Relaxed structures from a DFT study of Mo on Hf's site in a stack of monoclinic HfO2(010) between Mo(110) electrodes with 5.6 more O per nm²

They can include metastable forms and reference structures, such as a clean host or a free molecule. Learned potentials proposed many of the starting structures, and made any amorphous part.

A periodic cell (Hf55Mo76O124), relaxed in r2SCAN:
255
Lattice="10.59 0 0 -1.6816 10.0883 0 -0.1836 -0.7258 30.254" pbc="T T T"
Mo 7.86 5.642 0.012
Mo 7.559 0.496 0.105
Mo 4.971 2.488 0.052
Mo 7.631 3.089 0.092
Mo -0.215 3.835 0.125
Mo -0.067 6.458 0.072
Mo 8.114 8.351 0.062
Mo 0.192 9.113 0.117
Mo 3.745 3.44 2.14
Mo 3.988 6.126 2.129
Mo 4.221 8.793 2.12
Mo 0.768 0.05 2.161
Mo 3.476 0.725 2.175
Mo 6.171 1.39 2.152
Mo 8.955 2.096 2.242
Mo 1.018 2.721 2.179
Mo 6.443 4.109 2.245
Mo 9.128 4.78 2.248
Mo 1.291 5.452 2.219
Mo 6.658 6.789 2.212
Mo -1.185 7.425 2.226
Mo 1.522 8.105 2.21
Mo 6.982 9.499 2.154
Mo 7.412 0.416 4.389
Mo 10.107 1.076 4.405
Mo 2.249 1.755 4.385
Mo 4.945 2.424 4.378
Mo 7.658 3.106 4.394
Mo -0.201 3.774 4.43
Mo 2.511 4.462 4.391
Mo 5.187 5.114 4.402
Mo 7.921 5.787 4.436
Mo 0.045 6.451 4.443
Mo 2.768 7.148 4.405
Mo 5.473 7.804 4.394
Mo 8.193 8.483 4.429
Mo 0.303 9.144 4.423
Mo 3.023 9.818 4.373
Mo 6.201 1.398 6.533
Mo 3.501 0.763 6.599
Mo 8.917 2.076 6.615
Mo 1.056 2.781 6.553
Mo 3.722 3.455 6.64
Mo 6.405 4.095 6.575
Mo 9.161 4.788 6.641
Mo 6.674 6.785 6.62
Mo 1.525 8.149 6.632
Mo 4.248 8.825 6.62
Mo 6.954 9.455 6.633
Mo 0.77 0.05 6.655
Mo 1.27 5.472 6.672
Mo 3.966 6.14 6.661
Mo -1.197 7.443 6.685
Mo 10.194 1.303 8.687
Mo 5.016 2.396 8.747
Mo 7.578 2.961 8.708
Mo 7.877 5.638 8.729
Mo 0.263 9.207 8.73
Mo 3.07 9.858 8.662
Mo 7.403 0.4 8.84
Mo 2.245 1.741 8.8
Mo 2.422 4.314 8.823
Mo 5.285 5.109 8.849
Mo -0.2 3.916 8.876
Mo 2.708 7.246 8.887
Mo 5.467 7.762 8.855
Mo 8.009 8.444 8.908
Mo 0.073 6.552 8.952
O 9.336 0.084 9.998
O 3.547 5.468 10.058
O 9.401 5.432 10.231
O -0.905 8.159 10.205
O 4.072 7.917 10.536
O 2.151 0.272 10.626
O -0.279 2.556 10.554
O 2.409 2.913 10.563
O 1.373 7.12 10.648
O 6.81 7.836 10.589
O 5.081 2.833 10.71
O 7.676 2.968 10.724
O 6.452 5.21 10.715
O 7.014 0.356 10.933
Hf 8.775 1.416 11.536
Hf 3.68 1.481 11.495
Hf 8.02 6.397 11.556
Hf 2.923 6.446 11.746
Hf 0.3 8.685 11.892
Hf 0.969 3.423 11.977
Mo 6.34 3.624 11.989
Hf 5.47 8.735 11.985
O 2.08 9.718 12.478
O 2.603 4.688 12.638
O 7.926 4.753 12.746
O 7.196 9.782 12.686
O -1.189 7.35 12.864
O -0.406 2.229 13.059
O 2.272 2.188 13.056
O 4.925 2.307 13.091
O 7.559 2.282 13.142
O 6.758 7.297 13.124
O 4.121 7.383 13.094
O 1.486 7.36 13.169
O 0.049 4.746 13.302
O 5.308 4.796 13.367
O -0.643 9.749 13.4
O 6.298 -0.306 13.565
Hf 3.682 3.695 14.115
Hf 8.971 3.671 14.125
Hf 8.171 8.704 14.075
Hf 2.866 8.776 14.166
Hf 0.153 6.434 14.527
Hf 0.982 1.359 14.577
Hf 6.271 1.448 14.589
Hf 5.465 6.454 14.574
O 9.853 0.334 15.227
O 4.485 0.417 15.213
O 3.699 5.42 15.221
O 9.017 5.405 15.219
O 2.397 2.794 15.579
O 7.708 2.815 15.629
O -1.042 7.83 15.629
O 1.59 7.863 15.644
O 6.892 7.86 15.611
O -0.237 2.799 15.671
O 5.04 2.845 15.709
O 4.232 7.853 15.7
O 1.068 5.397 16.005
O 1.882 0.363 16.087
O 7.169 0.392 16.109
O 6.368 5.401 16.05
Hf 3.622 1.442 16.741
Hf 8.936 1.411 16.716
Hf 2.804 6.471 16.718
Hf 8.104 6.466 16.706
Hf 1.048 3.674 17.139
Hf 0.223 8.701 17.146
Hf 6.352 3.676 17.167
Hf 5.52 8.723 17.157
O 3.648 -0.319 17.815
O 8.949 -0.322 17.814
O 2.794 4.719 17.8
O 8.097 4.729 17.811
O -0.37 2.286 18.191
O 4.921 2.285 18.212
O -1.206 7.338 18.173
O 4.083 7.332 18.206
O 2.268 2.294 18.269
O 7.575 2.288 18.28
O 1.44 7.322 18.281
O 6.738 7.326 18.272
O 0.153 4.729 18.638
O 1.011 -0.33 18.669
O 6.301 -0.332 18.679
O 5.444 4.731 18.658
Hf 3.701 3.693 19.314
Hf 9 3.682 19.302
Hf 2.863 8.725 19.312
Hf 8.165 8.722 19.307
Hf 0.992 1.41 19.744
Hf 5.444 6.475 19.745
Hf 6.293 1.417 19.75
Hf 0.157 6.457 19.751
O 4.546 0.369 20.418
O 9.841 0.373 20.403
O 3.696 5.427 20.404
O 8.995 5.427 20.391
O 2.426 2.805 20.79
O 7.718 2.817 20.779
O 1.581 7.863 20.791
O 6.872 7.87 20.783
O -0.224 2.814 20.859
O 5.068 2.812 20.864
O -1.064 7.853 20.865
O 4.225 7.851 20.893
O 1.062 5.413 21.242
O 6.348 5.428 21.238
O 1.898 0.378 21.261
O 7.198 0.378 21.256
Hf 3.643 1.418 21.904
Hf 8.941 1.433 21.9
Hf 2.797 6.477 21.919
Hf 8.089 6.481 21.893
Hf 1.067 3.659 22.333
Hf 6.353 3.687 22.32
Hf 0.226 8.72 22.34
Hf 5.505 8.727 22.35
O 3.639 -0.304 23.04
O 8.937 -0.299 23.019
O 2.805 4.729 22.995
O 8.097 4.739 22.966
O -0.353 2.274 23.377
O 4.923 2.287 23.373
O 7.575 2.296 23.421
O 1.432 7.333 23.433
O 4.067 7.347 23.431
O 6.722 7.336 23.438
O -1.213 7.352 23.383
O 2.285 2.287 23.48
O 6.263 -0.304 23.829
O 0.162 4.728 23.809
O 5.445 4.728 23.828
O 1.03 -0.312 23.863
Hf 3.699 3.681 24.481
Hf 9.002 3.697 24.454
Hf 2.871 8.766 24.534
Hf 8.184 8.754 24.474
Hf 6.272 1.45 24.911
Hf 0.165 6.439 24.908
Hf 5.455 6.453 24.936
Hf 1.031 1.4 24.992
O 3.729 5.365 25.633
O 9.007 5.429 25.57
O 9.952 0.321 25.692
O 4.608 0.366 25.735
O 7.681 2.875 25.891
O 1.599 7.806 25.922
O 6.931 7.872 25.913
O -0.267 2.815 25.989
O 5.078 2.828 26.012
O 2.379 2.879 25.997
O -1.021 7.855 26.089
O 4.253 7.778 26.186
O 7.295 0.342 26.268
O 1.03 5.412 26.438
O 6.399 5.478 26.419
O 2.087 0.366 26.479
Hf 8.879 1.52 27.04
Hf 2.785 6.37 27.125
Hf 8.158 6.506 27.123
Hf 3.682 1.673 27.152
Hf 0.3 8.654 27.433
Hf 5.683 8.762 27.377
Hf 6.418 3.743 27.515
Hf 0.873 3.618 27.585
O 8.079 4.837 28.231
O 7.391 2.19 28.325
O 8.703 -0.09 28.392
O -0.459 2.234 28.496
O 2.166 2.35 28.521
O 4.724 3.061 28.506
O 2.14 4.947 28.542
O 6.801 7.385 28.489
O 1.972 7.803 28.452
O -0.89 7.211 28.654
O 3.935 0.483 28.843
O 4.213 6.07 28.834
O 1.105 -0.271 28.933
O 4.495 8.797 29.035
Mo 9.922 0.384 30.078
Mo 2.135 1.005 30.204
Mo 2.182 3.668 30.24
Mo 5.012 4.465 30.173
Mo 2.479 6.349 30.17
Mo 5.389 7.073 30.18
Mo 2.664 9.001 30.192

A periodic cell (Hf55Mo76O124), relaxed in r2SCAN:
255
Lattice="10.59 0 0 -1.6816 10.0883 0 -0.1836 -0.7258 30.254" pbc="T T T"
Mo 7.872 5.641 0.015
Mo 7.569 0.491 0.107
Mo 4.978 2.48 0.054
Mo 7.639 3.085 0.095
Mo -0.206 3.83 0.12
Mo -0.058 6.448 0.076
Mo 8.127 8.341 0.058
Mo 0.208 9.106 0.117
Mo 3.757 3.43 2.144
Mo 4.001 6.117 2.128
Mo 4.235 8.782 2.122
Mo 0.781 0.038 2.161
Mo 3.489 0.716 2.179
Mo 6.182 1.384 2.155
Mo 8.971 2.087 2.24
Mo 1.032 2.713 2.181
Mo 6.453 4.098 2.247
Mo 1.302 5.44 2.221
Mo 6.67 6.777 2.212
Mo -1.171 7.415 2.224
Mo 1.537 8.094 2.216
Mo 6.994 9.49 2.152
Mo 9.143 4.769 2.254
Mo 7.431 0.403 4.382
Mo 10.124 1.067 4.403
Mo 2.264 1.742 4.39
Mo 4.958 2.406 4.39
Mo 7.673 3.09 4.4
Mo -0.181 3.76 4.428
Mo 2.528 4.45 4.397
Mo 5.2 5.097 4.413
Mo 7.946 5.778 4.426
Mo 0.064 6.435 4.448
Mo 2.78 7.127 4.399
Mo 5.491 7.791 4.392
Mo 8.205 8.464 4.432
Mo 0.316 9.129 4.426
Mo 3.038 9.805 4.377
Mo 6.44 4.112 6.538
Mo 0.791 0.021 6.649
Mo 3.506 0.728 6.617
Mo 6.219 1.373 6.567
Mo 8.939 2.062 6.615
Mo 1.075 2.76 6.56
Mo 9.18 4.76 6.636
Mo 6.678 6.77 6.646
Mo 1.533 8.126 6.634
Mo 4.265 8.783 6.58
Mo 6.98 9.453 6.618
Mo 3.741 3.419 6.669
Mo 1.294 5.452 6.675
Mo 3.986 6.112 6.687
Mo -1.187 7.415 6.686
Mo 3.054 9.754 8.633
Mo 10.25 1.279 8.701
Mo 5.156 2.506 8.695
Mo 7.899 5.618 8.732
Mo 7.449 0.361 8.81
Mo 2.202 1.695 8.841
Mo 7.587 2.957 8.76
Mo 5.476 7.816 8.837
Mo 0.217 9.151 8.757
Mo -0.164 3.894 8.875
Mo 2.437 4.284 8.861
Mo 0.095 6.511 8.931
Mo 2.736 7.235 8.88
Mo 8.002 8.45 8.917
Mo 5.292 4.992 8.96
O 9.421 0.074 10.032
O 4.502 1.146 10.025
O 3.556 5.478 10.087
O 9.444 5.389 10.214
O -1 8.058 10.31
O -0.24 2.535 10.549
O 2.467 2.892 10.596
O 6.544 5.307 10.642
O 4.073 7.916 10.56
O 6.798 7.877 10.582
O 2.062 0.195 10.658
O 7.764 3.021 10.745
O 1.364 7.135 10.656
O 7.065 0.364 10.903
Hf 8.791 1.41 11.532
Hf 8.09 6.494 11.489
Hf 3.505 1.374 11.691
Hf 2.915 6.472 11.749
Mo 6.381 3.726 11.917
Hf 0.24 8.618 11.928
Hf 0.948 3.471 11.968
Hf 5.462 8.752 11.977
O 2.593 4.706 12.631
O 1.984 9.664 12.571
O 8.854 -0.279 12.721
O 7.945 4.816 12.688
O 4.902 2.404 12.86
O -1.193 7.353 12.929
O 2.2 2.249 13.129
O -0.432 2.264 13.056
O 7.527 2.321 13.128
O 6.758 7.325 13.109
O 4.113 7.397 13.111
O 1.476 7.321 13.199
O 0.037 4.766 13.311
O 0.999 -0.315 13.414
O 5.324 4.826 13.351
O 6.245 -0.278 13.526
Hf 3.682 3.741 14.097
Hf 8.935 3.7 14.095
Hf 8.151 8.724 14.093
Hf 2.857 8.751 14.207
Hf 0.937 1.382 14.606
Hf 6.272 1.458 14.559
Hf 0.137 6.435 14.556
Hf 5.474 6.48 14.559
O 9.826 0.35 15.25
O 4.459 0.452 15.17
O 3.689 5.443 15.207
O 8.991 5.418 15.22
O 2.394 2.822 15.598
O 7.696 2.832 15.62
O 5.041 2.86 15.636
O 6.879 7.875 15.614
O -0.259 2.821 15.679
O -1.055 7.843 15.654
O 1.579 7.873 15.667
O 4.224 7.87 15.708
O 1.059 5.406 16.026
O 6.35 5.42 16.049
O 1.865 0.38 16.094
O 7.148 0.41 16.079
Hf 8.914 1.441 16.722
Hf 3.61 1.456 16.723
Hf 2.798 6.475 16.733
Hf 8.091 6.48 16.715
Hf 1.041 3.679 17.147
Hf 6.34 3.69 17.148
Hf 0.21 8.717 17.158
Hf 5.51 8.742 17.16
O 3.643 -0.304 17.804
O 8.926 -0.299 17.819
O 2.79 4.73 17.805
O 8.082 4.738 17.808
O -0.381 2.297 18.195
O 4.915 2.307 18.175
O -1.219 7.349 18.185
O 4.075 7.346 18.207
O 2.263 2.303 18.277
O 7.561 2.303 18.274
O 1.432 7.335 18.287
O 6.725 7.343 18.27
O 0.145 4.741 18.643
O 0.999 -0.316 18.674
O 6.286 -0.314 18.67
O 5.439 4.742 18.653
Hf 3.698 3.7 19.314
Hf 8.991 3.697 19.305
Hf 2.852 8.739 19.311
Hf 8.152 8.738 19.311
Hf 6.287 1.43 19.749
Hf 5.436 6.483 19.746
Hf 0.986 1.424 19.75
Hf 0.148 6.469 19.757
O 4.535 0.386 20.409
O 9.834 0.386 20.406
O 3.69 5.436 20.402
O 8.986 5.438 20.392
O 2.421 2.817 20.793
O 7.712 2.826 20.776
O 1.574 7.875 20.792
O 6.864 7.879 20.782
O -0.231 2.827 20.86
O 5.064 2.823 20.855
O -1.073 7.866 20.868
O 4.217 7.864 20.889
O 7.189 0.388 21.249
O 1.056 5.425 21.245
O 6.341 5.438 21.238
O 1.892 0.388 21.262
Hf 3.636 1.427 21.907
Hf 8.934 1.444 21.903
Hf 2.791 6.487 21.92
Hf 8.081 6.492 21.898
Hf 1.062 3.669 22.336
Hf 6.348 3.697 22.321
Hf 0.22 8.728 22.343
Hf 5.498 8.736 22.35
O 3.636 -0.296 23.038
O 8.931 -0.29 23.018
O 2.802 4.737 22.994
O 8.093 4.746 22.965
O -0.356 2.282 23.376
O 4.92 2.297 23.367
O 7.57 2.305 23.419
O 1.428 7.341 23.432
O 6.717 7.345 23.436
O -1.218 7.359 23.384
O 4.064 7.356 23.428
O 2.282 2.295 23.481
O 6.259 -0.295 23.826
O 0.16 4.736 23.81
O 5.442 4.737 23.828
O 1.026 -0.304 23.862
Hf 3.697 3.689 24.483
Hf 9 3.705 24.456
Hf 2.868 8.772 24.535
Hf 8.181 8.762 24.475
Hf 6.27 1.457 24.913
Hf 0.164 6.447 24.911
Hf 5.453 6.46 24.939
Hf 1.03 1.406 24.996
O 3.727 5.374 25.632
O 9.006 5.435 25.569
O 9.95 0.327 25.692
O 4.606 0.372 25.732
O 7.681 2.88 25.89
O 1.598 7.812 25.92
O 6.93 7.877 25.912
O -0.267 2.822 25.986
O 5.077 2.834 26.011
O 2.38 2.884 25.998
O -1.022 7.861 26.087
O 4.253 7.785 26.184
O 7.293 0.347 26.267
O 1.028 5.419 26.44
O 6.399 5.482 26.417
O 2.085 0.371 26.48
Hf 8.879 1.525 27.042
Hf 2.785 6.375 27.13
Hf 8.159 6.51 27.126
Hf 3.684 1.676 27.157
Hf 0.3 8.658 27.435
Hf 5.686 8.767 27.379
Hf 6.42 3.748 27.519
Hf 0.877 3.621 27.587
O 8.081 4.839 28.229
O 7.394 2.194 28.325
O 8.707 -0.087 28.392
O 1.97 7.808 28.449
O -0.452 2.237 28.49
O 2.171 2.349 28.52
O 4.73 3.056 28.506
O 2.146 4.947 28.54
O 6.805 7.388 28.486
O -0.889 7.215 28.651
O 3.943 0.479 28.84
O 4.219 6.069 28.832
O 1.111 -0.273 28.94
O 4.501 8.791 29.038
Mo 9.927 0.381 30.085
Mo 2.144 1.003 30.208
Mo 2.19 3.665 30.24
Mo 5.017 4.458 30.176
Mo 2.496 6.34 30.177
Mo 5.399 7.067 30.18
Mo 2.673 8.998 30.195

A periodic cell (Hf55Mo76O124), relaxed in r2SCAN:
255
Lattice="10.59 0 0 -1.6816 10.0883 0 -0.1836 -0.7258 30.254" pbc="T T T"
Mo 7.886 5.645 0.011
Mo 8.143 8.351 0.047
Mo 7.589 0.5 0.101
Mo 4.993 2.497 0.053
Mo 7.65 3.097 0.094
Mo -0.198 3.836 0.124
Mo -0.043 6.458 0.075
Mo 0.217 9.12 0.116
Mo 3.77 3.443 2.15
Mo 4.016 6.127 2.127
Mo 4.253 8.795 2.114
Mo 0.794 0.049 2.156
Mo 3.507 0.727 2.175
Mo 6.196 1.397 2.159
Mo 8.982 2.099 2.241
Mo 1.048 2.721 2.183
Mo 6.465 4.111 2.246
Mo 1.316 5.449 2.215
Mo 6.69 6.788 2.208
Mo -1.159 7.426 2.218
Mo 1.552 8.107 2.211
Mo 7.011 9.504 2.151
Mo 9.159 4.779 2.252
Mo 7.438 0.419 4.372
Mo 10.132 1.08 4.416
Mo 2.269 1.756 4.394
Mo 4.973 2.423 4.388
Mo 7.688 3.103 4.401
Mo -0.164 3.775 4.428
Mo 2.546 4.46 4.409
Mo 5.226 5.113 4.417
Mo 7.955 5.791 4.428
Mo 0.08 6.449 4.436
Mo 2.795 7.137 4.381
Mo 5.508 7.811 4.387
Mo 8.226 8.489 4.436
Mo 0.325 9.143 4.423
Mo 3.05 9.823 4.365
Mo 4.286 8.792 6.529
Mo 3.519 0.737 6.583
Mo 6.226 1.417 6.571
Mo 8.948 2.07 6.58
Mo 1.076 2.747 6.59
Mo 6.457 4.114 6.559
Mo 9.218 4.768 6.604
Mo 6.729 6.811 6.649
Mo 1.543 8.123 6.608
Mo 6.998 9.496 6.642
Mo 0.798 0.044 6.682
Mo 3.764 3.419 6.691
Mo 1.33 5.452 6.66
Mo 4.018 6.141 6.661
Mo -1.172 7.434 6.695
Mo 3.024 9.709 8.558
Mo 7.915 5.622 8.716
Mo 7.366 0.417 8.765
Mo 10.153 1.277 8.787
Mo 7.655 2.992 8.829
Mo -0.174 3.896 8.832
Mo 2.471 4.286 8.848
Mo 5.286 5.155 8.808
Mo 0.236 9.144 8.77
Mo 2.249 1.673 8.865
Mo 5.165 2.573 8.862
Mo 0.165 6.525 8.928
Mo 2.756 7.208 8.884
Mo 5.5 7.938 8.881
Mo 8.023 8.583 8.968
O 4.21 1.064 9.806
O 3.6 5.464 10.072
O 9.521 5.424 10.159
O 9.872 0.043 10.321
O -0.917 7.998 10.267
O -0.347 2.656 10.537
O 6.635 5.436 10.473
O 2.076 0.202 10.631
O 2.396 2.909 10.562
O 1.421 7.108 10.644
O 4.128 7.888 10.568
O 6.843 7.941 10.571
O 7.16 0.265 10.829
O 5.101 2.904 11.008
Mo 6.785 3.608 11.276
Hf 8.81 1.356 11.504
Hf 8.17 6.56 11.456
Hf 3.602 1.492 11.717
Hf 2.952 6.446 11.766
Hf 0.284 8.689 11.934
Hf 0.923 3.467 11.975
Hf 5.496 8.715 12.037
O 8.071 4.724 12.4
O 2.605 4.683 12.62
O 2.014 9.704 12.55
O 8.814 -0.278 12.792
O 7.444 2.352 12.896
O -1.158 7.368 12.905
O 2.121 2.214 13.05
O -0.472 2.26 13.045
O 6.804 7.272 13.077
O 4.14 7.379 13.124
O 1.502 7.334 13.187
O 4.663 2.102 13.328
O 0.047 4.762 13.309
O 1.005 -0.32 13.41
O 6.243 -0.271 13.496
O 5.352 4.754 13.458
Hf 8.891 3.707 14.009
Hf 3.724 3.748 14.117
Hf 8.171 8.709 14.106
Hf 2.881 8.762 14.215
Hf 6.236 1.493 14.511
Hf 0.151 6.432 14.54
Hf 0.947 1.39 14.602
Hf 5.477 6.4 14.553
O 8.928 5.439 15.109
O 4.564 0.349 15.331
O 9.869 0.33 15.264
O 3.683 5.448 15.256
O 7.686 2.821 15.508
O 2.387 2.797 15.59
O -1.041 7.822 15.647
O 6.897 7.866 15.601
O -0.274 2.829 15.653
O 1.583 7.864 15.665
O 4.232 7.862 15.708
O 5.039 2.851 15.754
O 1.029 5.407 16.033
O 1.9 0.361 16.066
O 7.186 0.405 16.053
O 6.349 5.425 16.1
Hf 3.628 1.448 16.735
Hf 8.908 1.437 16.681
Hf 2.8 6.484 16.741
Hf 8.098 6.47 16.697
Hf 1.039 3.669 17.13
Hf 5.514 8.753 17.127
Hf 6.339 3.685 17.165
Hf 0.219 8.714 17.154
O 8.932 -0.292 17.811
O 2.787 4.725 17.808
O 8.13 4.717 17.768
O 3.612 -0.299 17.859
O -0.376 2.292 18.181
O 4.91 2.29 18.237
O -1.215 7.344 18.179
O 4.076 7.343 18.218
O 2.26 2.302 18.28
O 7.565 2.3 18.251
O 1.43 7.333 18.295
O 6.734 7.342 18.261
O 0.987 -0.316 18.66
O 6.285 -0.314 18.66
O 0.161 4.728 18.653
O 5.45 4.732 18.668
Hf 3.691 3.699 19.313
Hf 9.002 3.688 19.287
Hf 2.857 8.738 19.313
Hf 8.149 8.737 19.288
Hf 0.986 1.419 19.736
Hf 6.286 1.427 19.74
Hf 0.149 6.462 19.747
Hf 5.44 6.489 19.734
O 4.558 0.372 20.437
O 9.836 0.38 20.405
O 3.694 5.437 20.405
O 8.981 5.434 20.379
O 2.424 2.815 20.8
O 7.714 2.823 20.765
O 1.579 7.872 20.801
O 6.867 7.88 20.778
O -0.228 2.822 20.858
O 5.065 2.821 20.874
O -1.07 7.861 20.867
O 4.225 7.859 20.899
O 6.343 5.441 21.241
O 1.901 0.384 21.255
O 7.199 0.385 21.251
O 1.056 5.425 21.252
Hf 3.644 1.427 21.903
Hf 8.938 1.442 21.89
Hf 2.797 6.485 21.914
Hf 8.087 6.491 21.882
Hf 1.067 3.666 22.327
Hf 6.352 3.698 22.311
Hf 0.224 8.726 22.332
Hf 5.505 8.737 22.342
O 3.634 -0.293 23.047
O 8.936 -0.287 23.02
O 2.806 4.737 22.998
O 8.103 4.747 22.959
O -0.352 2.28 23.378
O 4.922 2.295 23.38
O 7.574 2.307 23.418
O 1.432 7.343 23.438
O 6.722 7.346 23.436
O -1.213 7.358 23.385
O 4.067 7.354 23.437
O 2.285 2.296 23.487
O 6.263 -0.296 23.829
O 0.167 4.732 23.815
O 5.448 4.735 23.831
O 1.029 -0.305 23.862
Hf 9.002 3.705 24.445
Hf 3.7 3.691 24.478
Hf 2.87 8.776 24.527
Hf 8.184 8.763 24.465
Hf 6.274 1.46 24.905
Hf 0.167 6.446 24.902
Hf 5.455 6.462 24.93
Hf 1.031 1.407 24.985
O 3.731 5.373 25.638
O 9.007 5.436 25.566
O 9.955 0.326 25.695
O 4.613 0.373 25.74
O 7.686 2.883 25.891
O 1.605 7.813 25.927
O 6.934 7.88 25.911
O -0.264 2.824 25.99
O 5.083 2.836 26.016
O 2.382 2.887 26.006
O -1.017 7.858 26.095
O 4.259 7.784 26.194
O 7.299 0.353 26.272
O 1.031 5.423 26.443
O 6.402 5.488 26.421
O 2.093 0.373 26.48
Hf 8.887 1.529 27.038
Hf 2.79 6.381 27.124
Hf 8.16 6.509 27.114
Hf 3.692 1.677 27.15
Hf 0.306 8.662 27.424
Hf 5.692 8.771 27.37
Hf 6.426 3.75 27.511
Hf 0.89 3.619 27.574
O 8.088 4.846 28.229
O 7.406 2.202 28.328
O 8.712 -0.081 28.398
O -0.438 2.233 28.494
O 2.183 2.358 28.528
O 4.739 3.065 28.511
O 2.149 4.955 28.543
O 6.815 7.396 28.488
O 1.972 7.814 28.462
O -0.886 7.222 28.673
O 3.955 0.492 28.848
O 4.227 6.077 28.836
O 1.129 -0.265 28.936
O 4.514 8.798 29.039
Mo 9.943 0.397 30.073
Mo 2.162 1.011 30.205
Mo 2.199 3.678 30.239
Mo 5.022 4.468 30.178
Mo 2.504 6.349 30.174
Mo 5.412 7.08 30.175
Mo 2.69 9.012 30.196
